Relaxed surfaces of LiAs3O8 (P21/c)

Miller indices refer to the conventional cell with roughly a = 5.2 Å, b = 4.4 Å, c = 9.6 Å, beta = 96.3°. A slab's termination, or an adsorbate's site, needn't be the most stable one. Unless it was free, the lattice is the bulk crystal's, which may come from another functional.

A (101) slab (18 As, 6 Li and 48 O atoms), relaxed in r2SCAN:
72
Lattice="4.4432 0 0 0 11.2187 0 0 0 26.8579" pbc="T T F"
O 1.606 2.647 6.663
O 2.007 6.174 6.752
O 0.837 0.159 7.008
O 1.716 8.664 7.012
Li 2.466 4.313 7.258
As 1.629 10.125 7.81
As 1.88 1.6 7.882
As 2.418 7.077 8.051
O 2.865 0.076 8.305
O 3.117 2.739 8.612
O 3.36 5.702 8.737
O 3.438 8.385 8.675
O 0.844 1.514 9.31
O 0.754 4.133 9.329
O 1.133 7.047 9.336
O 0.925 9.812 9.35
As 4.203 2.774 9.988
As 0.02 5.556 10.122
Li 4.363 0.031 10.177
As 0.064 8.452 10.188
O 3.421 4.21 10.929
O 3.752 7.008 10.916
O 3.489 9.734 10.898
O 3.428 1.499 10.954
O 1.267 5.525 11.448
O 1.182 2.8 11.542
O 1.287 8.521 11.518
O 1.457 11.208 11.545
As 2.176 1.43 12.326
Li 2.192 7.022 12.313
As 2.312 9.781 12.263
As 2.043 4.248 12.405
O 3.201 0.027 13.127
O 2.921 2.846 13.134
O 3.058 5.532 13.127
O 3.142 8.513 13.175
O 0.92 1.338 13.683
O 0.837 4.319 13.731
O 0.7 7.005 13.724
O 0.98 9.823 13.731
Li 4.413 2.828 14.544
As 4.265 5.602 14.453
As 4.397 8.421 14.531
As 0.09 0.07 14.595
O 3.509 1.33 15.34
O 3.404 7.05 15.316
O 3.678 9.861 15.313
O 3.488 4.326 15.409
O 1.53 2.842 15.942
O 1.2 5.64 15.929
O 1.207 8.351 15.904
O 1.267 0.117 15.96
As 2.285 1.398 16.67
As 2.241 4.294 16.736
Li 2.141 9.819 16.681
As 1.982 7.076 16.869
O 3.147 0.038 17.508
O 3.355 2.804 17.522
O 2.975 5.717 17.529
O 3.066 8.337 17.548
O 1.138 4.149 18.12
O 1.216 1.465 18.183
O 0.895 7.111 18.246
O 0.644 9.775 18.553
As 0.196 2.774 18.807
As 4.102 8.25 18.976
As 3.85 10.945 19.048
Li 0.245 5.537 19.6
O 3.937 1.187 19.845
O 3.059 9.692 19.85
O 4.229 3.676 20.106
O 3.827 7.203 20.195

A (010) slab (18 As, 6 Li and 48 O atoms), relaxed in r2SCAN:
72
Lattice="5.2329 0 0 -0.829 9.44 0 0 0 27.1515" pbc="T T F"
O 0.549 7.981 6.601
O -0.12 1.677 6.914
O 2.282 6.07 7.121
Li -0.79 9.222 7.195
O 3.473 3.75 7.269
As 0.823 6.987 7.864
As 4.108 2.268 8.048
As 2.307 4.717 8.235
O 0.608 5.354 8.602
O 4.441 7.639 8.646
O 3.451 0.755 8.655
O 2.025 3.119 8.972
O 1.808 7.794 9.195
O 4.783 2.992 9.475
O 3.23 5.442 9.516
O 1.064 0.822 9.567
As 3.474 7.171 10.023
As 2.58 0.11 10.168
Li -0.409 4.763 10.316
As 1.043 2.456 10.372
O 3.263 8.789 10.785
O -0.431 6.533 11.015
O 2.622 1.716 11.138
O 1.155 4.048 11.178
O 2.21 6.459 11.515
O 0.778 8.768 11.518
O -0.04 1.81 11.682
O 3.683 4.036 11.809
As 0.655 7.185 12.305
Li 0.011 0.088 12.424
As 2.202 4.813 12.467
As 3.84 2.445 12.638
O 0.739 5.585 13.149
O 4.49 7.824 13.229
O 3.661 0.839 13.349
O 2.239 3.177 13.442
O 1.824 7.897 13.71
O 3.247 5.559 13.802
O 4.904 3.104 13.922
O 1.153 0.865 14.002
As 3.426 7.165 14.513
As 2.617 0.093 14.684
Li -0.403 4.808 14.727
As 1.07 2.465 14.846
O 3.269 8.756 15.342
O -0.454 6.53 15.47
O 2.625 1.739 15.636
O 1.192 4.048 15.634
O 2.208 6.436 16.013
O 0.74 8.768 15.974
O -0.017 1.813 16.137
O 3.677 4.069 16.367
Li 0.006 0.043 16.835
As 0.628 7.176 16.779
As 2.166 4.83 16.983
As 3.888 2.451 17.129
O 3.644 0.722 17.636
O 0.65 5.542 17.585
O 4.368 7.712 17.676
O 2.222 3.074 17.956
O 1.61 7.839 18.179
O 1.022 0.634 18.55
O 4.855 2.919 18.505
O 3.037 5.475 18.496
As 1.893 9.437 18.916
As 3.694 6.988 19.103
As 1.238 2.267 19.288
O 3.059 8.47 19.882
O 2.697 1.35 20.031
Li -0.375 4.502 19.956
O -0.534 6.397 20.237
O 0.963 3.261 20.551

A (11-1) slab (24 As, 8 Li and 64 O atoms), relaxed in r2SCAN:
96
Lattice="6.8647 0 0 3.357 9.8609 0 0 0 27.0557" pbc="T T F"
O 2.579 2.854 6.17
O 2.813 0.064 6.914
As 2.095 1.647 7.107
O 7.289 1.251 7.233
As 5.602 2.061 7.21
O 7.829 5.198 7.561
O 3.412 6.527 7.912
O 5.08 0.602 8.064
O 5.849 3.185 8.549
Li 6.058 5.232 8.457
O 7.505 8.055 8.496
As 2.179 5.415 8.607
As 6.829 9.702 8.609
Li 6.839 0.054 8.738
O 4.591 6.578 8.737
O 2.738 1.622 8.774
O 5.13 9.143 9.112
O 3.263 4.205 9.179
O 2.912 8.416 9.786
O 7.941 3.511 9.937
O 8.498 6.188 10.067
As 4.55 7.839 10.154
As 8.094 7.943 10.222
O 6.72 1.269 10.275
As 6.171 3.012 10.333
O 7.431 9.603 10.313
As 2.713 3.022 10.468
O 5.747 4.727 10.497
O 4.427 2.435 10.651
O 6.259 7.219 10.67
O 4.088 6.528 11.326
O 2.204 1.597 11.402
O 4.587 9.065 11.666
O 2.849 4.147 11.843
As 0.551 0.973 11.902
Li 4.008 1.007 11.861
Li 2.21 5.937 11.949
As 5.661 5.894 11.903
O 8.467 7.723 11.956
O 6.712 2.718 12.156
O 5.777 0.323 12.401
O 7.228 5.28 12.537
O 5.058 4.584 13.122
O 6.874 9.445 13.079
O 5.66 7.131 13.271
As 8.527 8.841 13.37
O 1.206 0.643 13.542
O 3.896 2.294 13.513
As 5.232 8.833 13.473
As 3.227 3.965 13.582
As 6.797 3.957 13.686
O 2.799 5.667 13.784
O 3.401 8.214 13.934
O 1.585 3.353 13.976
O 8.096 7.518 14.518
O 6.19 2.614 14.655
O 5.255 0.219 14.9
O 6.857 5.075 15.1
Li 6.249 6.861 15.107
Li 1.094 1.93 15.195
As 4.551 1.964 15.154
As 2.798 6.904 15.152
O 5.61 8.651 15.212
O 3.872 3.733 15.389
O 2.898 1.34 15.654
O 4.371 6.27 15.73
O 0.675 0.502 16.404
O 2.2 5.579 16.386
O 9.576 8.071 16.559
As 5.746 9.776 16.588
O 7.893 3.195 16.743
As 9.153 9.786 16.723
O 5.247 1.669 16.781
As 7.23 4.855 16.834
As 3.909 4.959 16.902
O 6.826 6.61 16.988
O 7.383 9.287 17.119
O 5.547 4.382 17.27
O 3.329 3.655 17.944
O 5.196 8.593 17.876
O 2.364 1.315 18.282
Li 5.127 2.883 18.318
O 3.868 6.22 18.318
As 1.63 3.096 18.447
As 6.28 7.383 18.449
O 9.475 9.613 18.507
O 7.819 4.743 18.56
Li 9.266 7.566 18.599
O 6.887 2.336 18.991
O 5.047 6.271 19.144
O 7.495 7.6 19.495
As 6.365 0.876 19.846
O 4.677 1.686 19.823
As 3.007 1.29 19.948
O 2.289 2.873 20.142
O 2.523 0.083 20.885

A (111) slab (24 As, 8 Li and 64 O atoms), relaxed in r2SCAN:
96
Lattice="6.8647 0 0 2.2439 10.2229 0 0 0 26.0305" pbc="T T F"
O 3.196 8.016 6.791
O 0.137 0.322 6.921
O 4.703 5.132 6.894
O 5.553 2.636 7.218
Li 3.906 6.583 7.704
As 3.059 9.189 7.923
O 4.794 9.766 7.985
O 4.681 0.454 8.144
O 3.226 3.275 8.136
As 4.873 4.036 8.085
O 5.859 7.287 8.055
As 6.334 1.367 8.206
O 1.087 2.323 8.155
O 2.06 5.669 8.171
Li 2.907 1.402 8.268
O 7.947 8.226 8.264
O 6.85 4.721 8.39
As 6.339 9.067 8.404
As 7.381 6.486 8.529
As 1.65 3.891 8.603
O 0.204 0.072 9.274
O 3.491 7.859 9.344
O 4.544 5.062 9.544
O 5.66 2.489 9.59
O 6.27 9.006 10.165
O 2.771 1.308 10.332
O 1.746 3.852 10.323
O 7.38 6.464 10.253
As 3.45 7.776 11.049
Li 0.022 0.006 11.298
O 3.006 6.049 11.29
O 5.198 6.931 11.344
O 5.079 0.792 11.427
O 0.505 1.847 11.44
As 5.69 2.473 11.42
As 4.555 5.122 11.365
O 8.636 8.392 11.376
As 3.407 0.059 11.475
O 3.942 3.316 11.495
O 6.111 4.243 11.489
As 7 7.668 11.549
O 4.025 9.403 11.461
As 2.158 2.534 11.558
Li 7.96 5.087 11.612
O 6.341 8.981 12.53
O 2.78 1.232 12.707
O 7.398 6.47 12.738
O 1.745 3.735 12.796
O 4.488 5.188 13.234
O 5.7 2.453 13.293
O 3.453 7.691 13.323
O 9.001 10.164 13.5
Li 5.138 3.836 14.418
As 6.097 1.255 14.482
O 6.986 4.68 14.542
O 2.291 5.607 14.536
As 4.074 6.388 14.473
As 7.408 6.45 14.61
O 5.728 7.076 14.591
O 8.019 8.131 14.604
As 2.826 8.864 14.556
O 4.452 9.743 14.569
O 4.462 0.531 14.654
O 1.035 1.992 14.687
O 3.226 2.874 14.741
As 1.677 3.801 14.666
Li 6.211 8.917 14.732
As 2.782 1.147 14.981
O 4.487 5.071 15.708
O 3.462 7.615 15.699
O 5.717 2.459 15.777
O 9.071 10.14 15.865
O 7.437 6.434 16.44
O 1.689 3.861 16.486
O 2.742 1.064 16.686
O 6.029 8.851 16.757
As 4.583 5.032 17.427
As 5.717 2.437 17.502
O 6.247 4.202 17.64
As 9.003 10.078 17.626
O 5.15 0.697 17.767
Li 3.326 7.521 17.763
As 6.764 7.555 17.825
O 4.173 3.254 17.86
As 1.359 4.887 17.945
O 3.007 5.648 17.894
O 5.146 6.6 17.875
O 8.417 8.469 17.887
O 0.373 1.636 17.975
O 3.683 9.38 18.045
As 5.418 9.957 18.107
Li 2.326 2.34 18.327
O 7.545 6.287 18.813
O 1.53 3.791 19.136
O 6.096 8.601 19.109
O 3.037 0.907 19.24
